Relaxed point defects in NaCa2Cl5 (Cmcm)

Each is one defect in a periodic cell, named by the atoms that it adds and removes. Nearby atoms may have rearranged, and its site needn't be the most stable one. Unless it was free, the lattice is the bulk crystal's, which may come from another functional.

Sc in place of one Na atom (Ca12Cl30Na5Sc, charge -1, atomic moments summing to 0.8 μB), relaxed in HSE06:
48
Lattice="-8.0498 -6.5902 0 8.0498 -6.5902 0 0 0 13.3821" pbc="T T T"
Cl -2.737 -2.493 0.751
Cl 2.735 -2.481 0.779
Ca -0.001 -1.96 0.766
Ca 2.154 -8.554 0.854
Ca -2.13 -8.543 0.866
Cl -3.122 -6.062 1.521
Cl 3.118 -6.063 1.522
Cl -0.281 -12.647 1.7
Cl 0.005 -7.725 2.582
Sc 0.013 -10.303 2.77
Na -2.704 -3.97 3.172
Na 2.722 -3.974 3.178
Cl 0.01 -3.069 3.293
Cl -2.592 -9.847 3.401
Cl 2.616 -9.835 3.404
Cl 0.087 -12.314 4.962
Cl -2.599 -5.904 5.056
Cl 2.631 -5.908 5.06
Ca 0.021 -1.757 5.702
Ca -2.65 -8.451 5.801
Ca 2.698 -8.451 5.813
Cl -2.654 -2.389 5.771
Cl 2.695 -2.383 5.772
Cl 0.024 -8.88 6.085
Cl -2.677 -10.772 7.426
Cl 0.024 -4.125 7.38
Ca 0.026 -11.275 7.481
Cl 2.728 -10.762 7.459
Ca -2.645 -4.718 7.46
Ca 2.695 -4.713 7.457
Cl -2.873 -7.258 8.243
Cl 2.931 -7.251 8.249
Cl -0.007 -0.668 8.157
Cl 0.006 -10.239 9.987
Cl -2.612 -3.639 9.992
Cl 2.663 -3.644 9.993
Na 0.027 -2.706 10.01
Na -2.661 -9.273 10.06
Na 2.69 -9.267 10.058
Cl -2.12 -7.294 11.799
Cl 2.137 -7.284 11.796
Cl 0.116 -0.686 11.796
Cl -2.684 -10.804 12.414
Cl 2.7 -10.815 12.387
Ca -2.717 -4.809 12.569
Ca 2.73 -4.798 12.581
Cl 0.007 -4.243 12.59
Ca 0.006 -11.282 12.666

Sc in place of one Na atom (Ca12Cl30Na5Sc, charge -2, atomic moments summing to 1.3 μB), relaxed in HSE06:
48
Lattice="-8.0498 -6.5902 0 8.0498 -6.5902 0 0 0 13.3821" pbc="T T T"
Cl -2.742 -2.538 0.72
Cl 2.699 -2.48 0.771
Ca -0.035 -1.962 0.761
Ca -2.074 -8.525 0.864
Ca 2.048 -8.523 0.889
Cl -3.156 -6.054 1.512
Cl 3.134 -6.042 1.528
Cl 7.394 -6.189 1.743
Sc 0.13 -10.378 2.649
Cl -0.028 -7.674 2.618
Na -2.733 -3.954 3.156
Na 2.762 -3.953 3.17
Cl 0.016 -3.099 3.307
Cl -2.592 -9.863 3.409
Cl 2.663 -9.763 3.484
Cl 0.184 -12.314 5.008
Cl -2.605 -5.885 5.047
Cl 2.63 -5.89 5.066
Ca -2.59 -8.455 5.729
Ca 0.037 -1.746 5.688
Ca 2.695 -8.429 5.835
Cl -2.637 -2.371 5.819
Cl 2.718 -2.362 5.779
Cl 0.046 -8.796 6.296
Cl -2.666 -10.779 7.381
Ca 2.71 -4.694 7.45
Cl 0.037 -4.139 7.367
Ca 0.04 -11.283 7.512
Cl 2.747 -10.755 7.472
Ca -2.636 -4.732 7.458
Cl -2.899 -7.284 8.195
Cl -0.012 -0.691 8.159
Cl 2.986 -7.223 8.258
Cl -0.004 -10.26 9.978
Na -2.645 -9.292 10.044
Na 2.67 -9.26 10.041
Cl -2.578 -3.623 9.958
Cl 2.662 -3.623 9.971
Na 0.041 -2.704 10.042
Cl -2.197 -7.288 11.764
Cl 2.183 -7.267 11.782
Cl 0.147 -0.692 11.802
Cl 2.719 -10.873 12.211
Cl -2.699 -10.827 12.349
Ca -2.747 -4.812 12.554
Ca 2.744 -4.792 12.59
Cl 0.001 -4.262 12.576
Ca 0.032 -11.299 12.825

Al in place of one Ca atom (AlCa11Cl30Na6, charge +1), relaxed in r2SCAN+rVV10:
48
Lattice="-8.0498 -6.5902 0 8.0498 -6.5902 0 0 0 13.3821" pbc="T T T"
Cl 0.001 -9.014 0.758
Ca -2.686 -8.437 0.812
Ca 2.688 -8.438 0.811
Cl -2.687 -2.431 0.799
Cl 2.69 -2.431 0.799
Ca 0.001 -1.884 0.82
Cl 0.001 -12.522 1.637
Cl -2.741 -5.906 1.6
Cl 2.738 -5.907 1.6
Na -0.001 -10.406 3.245
Cl -2.643 -9.583 3.368
Cl 2.643 -9.584 3.366
Na -2.668 -3.876 3.359
Na 2.668 -3.876 3.359
Cl 0 -2.845 3.44
Cl -2.524 -5.936 5.115
Cl 2.531 -5.935 5.114
Cl 0.001 -12.194 5.323
Ca -2.675 -8.479 5.879
Ca 2.678 -8.48 5.877
Ca 0.001 -1.716 5.943
Cl -2.692 -2.417 5.978
Cl 2.694 -2.417 5.978
Cl 0.001 -9.116 6.309
Al 0.001 -11.242 7.424
Cl -2.43 -10.977 7.376
Cl 2.431 -10.979 7.375
Ca -2.701 -4.792 7.527
Ca 2.703 -4.793 7.527
Cl 0.001 -4.017 7.57
Cl -2.777 -7.333 8.291
Cl 2.777 -7.334 8.291
Cl 0 -0.17 8.264
Cl 0.002 -10.309 9.55
Na -2.665 -9.352 10.026
Na 2.667 -9.353 10.026
Cl -2.729 -3.605 10.002
Cl 2.733 -3.606 10.002
Na 0.003 -2.727 10.066
Cl -2.621 -7.294 11.763
Cl 2.626 -7.294 11.763
Cl 0 -0.695 11.768
Cl -2.65 -10.775 12.513
Cl 2.652 -10.775 12.512
Ca -2.694 -4.76 12.548
Ca 2.697 -4.761 12.549
Ca 0.002 -11.374 12.59
Cl 0.001 -4.194 12.552

Al in place of one Ca atom (AlCa11Cl30Na6, charge -1), relaxed in r2SCAN+rVV10:
48
Lattice="-8.0498 -6.5902 0 8.0498 -6.5902 0 0 0 13.3821" pbc="T T T"
Ca -2.686 -8.453 0.818
Ca 2.687 -8.454 0.817
Cl -2.671 -2.402 0.773
Cl 2.672 -2.403 0.772
Ca 0.001 -1.853 0.806
Cl 0 -8.987 0.893
Cl -2.58 -5.912 1.582
Cl 2.579 -5.913 1.581
Cl 0.001 -12.523 1.666
Cl -2.739 -9.613 3.313
Cl 2.737 -9.615 3.312
Na -2.678 -3.872 3.341
Na 2.678 -3.872 3.34
Cl 0 -3.03 3.302
Na -0.004 -10.417 3.381
Cl -2.824 -5.909 5.059
Cl 2.829 -5.91 5.058
Cl 0 -12.443 5.162
Cl 0 -8.678 5.508
Cl -2.664 -2.362 5.805
Cl 2.667 -2.363 5.802
Ca 0.001 -1.822 5.815
Ca 2.653 -8.451 5.867
Ca -2.651 -8.449 5.869
Cl 0 -4.194 7.395
Cl -2.81 -10.699 7.466
Cl 2.812 -10.703 7.465
Ca -2.659 -4.709 7.461
Ca 2.661 -4.711 7.461
Al 0.002 -11.467 7.552
Cl 0.01 -0.776 8.244
Cl -2.582 -7.227 8.276
Cl 2.586 -7.23 8.275
Na -2.593 -9.333 9.954
Na 2.593 -9.334 9.955
Cl -2.655 -3.599 10.044
Cl 2.658 -3.602 10.045
Na 0.003 -2.74 10.022
Cl 0 -9.77 10.508
Cl -2.822 -7.302 11.777
Cl 2.825 -7.303 11.777
Cl -0.001 -0.667 11.781
Ca -2.682 -4.761 12.538
Ca 2.684 -4.762 12.539
Ca 0.001 -11.312 12.634
Cl 0.001 -4.201 12.582
Cl -2.702 -10.828 12.687
Cl 2.704 -10.83 12.686

Al in place of one Ca atom (AlCa11Cl30Na6, atomic moments summing to 0.5 μB), loosely relaxed in r2SCAN+rVV10:
48
Lattice="-8.0498 -6.5902 0 8.0498 -6.5902 0 0 0 13.3821" pbc="T T T"
Cl 0.001 -8.974 0.778
Ca -2.691 -8.433 0.805
Ca 2.693 -8.434 0.805
Cl -2.671 -2.405 0.791
Cl 2.673 -2.406 0.791
Ca 0.001 -1.846 0.823
Cl -2.558 -5.898 1.577
Cl 2.556 -5.899 1.578
Cl 0.002 -12.498 1.659
Na 0.001 -10.352 3.311
Cl -2.715 -9.586 3.321
Cl 2.718 -9.586 3.321
Na -2.672 -3.865 3.336
Na 2.674 -3.865 3.336
Cl 0.001 -2.916 3.391
Cl -2.779 -5.899 5.085
Cl 2.783 -5.899 5.085
Cl 0.001 -12.333 5.246
Cl 0.001 -8.862 5.705
Ca -2.651 -8.454 5.862
Ca 2.653 -8.454 5.861
Cl -2.681 -2.373 5.936
Cl 2.683 -2.373 5.935
Ca 0.002 -1.794 5.905
Al 0.004 -11.428 7.399
Cl -2.582 -10.856 7.418
Cl 2.583 -10.858 7.417
Ca -2.725 -4.747 7.506
Ca 2.727 -4.746 7.506
Cl 0.001 -4.084 7.527
Cl -2.622 -7.283 8.282
Cl 2.622 -7.283 8.281
Cl 0.005 -0.383 8.278
Na -2.58 -9.356 10.005
Na 2.581 -9.355 10.005
Cl -2.722 -3.575 10.016
Cl 2.723 -3.575 10.017
Na 0.001 -2.707 10.034
Cl 0.001 -10.281 10.08
Cl -2.78 -7.286 11.762
Cl 2.784 -7.286 11.762
Cl 0 -0.69 11.786
Ca -2.684 -4.745 12.535
Ca 2.686 -4.745 12.536
Cl 0 -4.172 12.536
Ca 0.001 -11.335 12.584
Cl -2.686 -10.792 12.623
Cl 2.688 -10.792 12.621

Al in place of one Ca atom (AlCa11Cl30Na6, charge +1), relaxed in HSE06:
48
Lattice="-8.0498 -6.5902 0 8.0498 -6.5902 0 0 0 13.3821" pbc="T T T"
Cl 0.001 -9.009 0.742
Ca -2.692 -8.448 0.806
Ca 2.694 -8.449 0.806
Cl -2.681 -2.432 0.804
Cl 2.683 -2.432 0.804
Ca 0.001 -1.886 0.823
Cl 0.001 -12.527 1.635
Cl -2.751 -5.917 1.595
Cl 2.748 -5.918 1.596
Na 0 -10.382 3.234
Cl -2.637 -9.566 3.373
Cl 2.638 -9.567 3.373
Na -2.687 -3.883 3.362
Na 2.688 -3.883 3.362
Cl 0.001 -2.837 3.433
Cl -2.511 -5.94 5.115
Cl 2.519 -5.94 5.114
Cl 0.001 -12.2 5.326
Ca -2.683 -8.478 5.885
Ca 2.684 -8.478 5.884
Ca 0.001 -1.734 5.933
Cl -2.693 -2.415 5.979
Cl 2.694 -2.415 5.98
Cl 0.001 -9.115 6.328
Al 0.001 -11.251 7.426
Cl -2.426 -10.982 7.381
Cl 2.428 -10.982 7.38
Ca -2.696 -4.781 7.526
Ca 2.698 -4.782 7.525
Cl 0.001 -4.016 7.577
Cl -2.792 -7.314 8.288
Cl 2.791 -7.315 8.287
Cl 0 -0.176 8.261
Cl 0.002 -10.307 9.547
Na -2.685 -9.333 10.02
Na 2.687 -9.333 10.02
Cl -2.722 -3.616 9.996
Cl 2.725 -3.617 9.996
Na 0.002 -2.763 10.082
Cl -2.616 -7.285 11.769
Cl 2.621 -7.285 11.769
Cl 0.001 -0.703 11.769
Cl -2.637 -10.78 12.499
Cl 2.639 -10.78 12.497
Ca -2.697 -4.752 12.547
Ca 2.7 -4.752 12.548
Ca 0.001 -11.384 12.589
Cl 0.002 -4.199 12.569

Al in place of one Ca atom (AlCa11Cl30Na6, atomic moments summing to 0.6 μB), loosely relaxed in HSE06:
48
Lattice="-8.0498 -6.5902 0 8.0498 -6.5902 0 0 0 13.3821" pbc="T T T"
Cl 0.001 -8.971 0.771
Ca -2.693 -8.439 0.804
Ca 2.695 -8.439 0.804
Cl -2.667 -2.402 0.797
Cl 2.669 -2.402 0.797
Ca 0.001 -1.85 0.826
Cl -2.559 -5.901 1.578
Cl 2.558 -5.901 1.578
Cl 0.002 -12.498 1.663
Na 0.001 -10.322 3.303
Cl -2.717 -9.579 3.322
Cl 2.718 -9.579 3.323
Na -2.689 -3.872 3.339
Na 2.691 -3.872 3.339
Cl 0.001 -2.904 3.397
Cl -2.781 -5.907 5.09
Cl 2.785 -5.906 5.09
Cl 0.001 -12.33 5.255
Cl 0.002 -8.842 5.688
Ca -2.642 -8.459 5.862
Ca 2.644 -8.458 5.861
Cl -2.68 -2.365 5.942
Cl 2.681 -2.364 5.942
Ca 0.001 -1.802 5.898
Al 0.003 -11.431 7.401
Cl -2.582 -10.86 7.411
Cl 2.581 -10.862 7.409
Ca -2.729 -4.745 7.505
Ca 2.732 -4.745 7.505
Cl 0.002 -4.077 7.53
Cl -2.625 -7.281 8.283
Cl 2.625 -7.282 8.282
Cl 0.005 -0.376 8.275
Na -2.589 -9.367 10.001
Na 2.591 -9.366 10.001
Cl -2.718 -3.581 10.005
Cl 2.719 -3.581 10.006
Na 0.001 -2.73 10.043
Cl 0.001 -10.289 10.085
Cl -2.782 -7.279 11.758
Cl 2.785 -7.279 11.758
Cl 0 -0.691 11.787
Ca -2.683 -4.737 12.535
Ca 2.685 -4.738 12.535
Cl 0.001 -4.177 12.541
Ca 0.001 -11.33 12.579
Cl -2.69 -10.799 12.63
Cl 2.691 -10.799 12.629

Al in place of one Ca atom (AlCa11Cl30Na6, charge -1), relaxed in HSE06:
48
Lattice="-8.0498 -6.5902 0 8.0498 -6.5902 0 0 0 13.3821" pbc="T T T"
Ca -2.686 -8.463 0.814
Ca 2.687 -8.464 0.815
Cl -2.668 -2.401 0.777
Cl 2.668 -2.401 0.777
Ca 0 -1.856 0.806
Cl 0.001 -8.98 0.899
Cl -2.571 -5.918 1.58
Cl 2.57 -5.919 1.58
Cl 0.001 -12.524 1.671
Cl -2.736 -9.606 3.309
Cl 2.737 -9.607 3.31
Na -2.695 -3.88 3.341
Na 2.696 -3.881 3.341
Cl 0 -3.017 3.303
Na -0.002 -10.386 3.4
Cl -2.834 -5.918 5.063
Cl 2.839 -5.919 5.062
Cl 0 -12.435 5.177
Cl 0.001 -8.651 5.521
Cl -2.663 -2.355 5.804
Cl 2.665 -2.357 5.802
Ca 0.002 -1.814 5.809
Ca -2.645 -8.459 5.869
Ca 2.646 -8.46 5.867
Cl 0.002 -4.192 7.384
Cl -2.821 -10.702 7.463
Cl 2.821 -10.703 7.461
Ca -2.662 -4.705 7.456
Ca 2.665 -4.707 7.455
Al 0.001 -11.465 7.571
Cl 0.01 -0.776 8.25
Cl -2.59 -7.223 8.275
Cl 2.593 -7.224 8.274
Na -2.609 -9.337 9.947
Na 2.61 -9.337 9.946
Cl -2.658 -3.614 10.039
Cl 2.66 -3.617 10.038
Na 0.002 -2.769 10.025
Cl 0.001 -9.774 10.493
Cl -2.841 -7.292 11.776
Cl 2.845 -7.294 11.776
Cl -0.001 -0.666 11.782
Ca -2.682 -4.755 12.539
Ca 2.685 -4.756 12.539
Ca 0 -11.303 12.626
Cl 0.001 -4.207 12.578
Cl -2.711 -10.839 12.689
Cl 2.712 -10.84 12.687
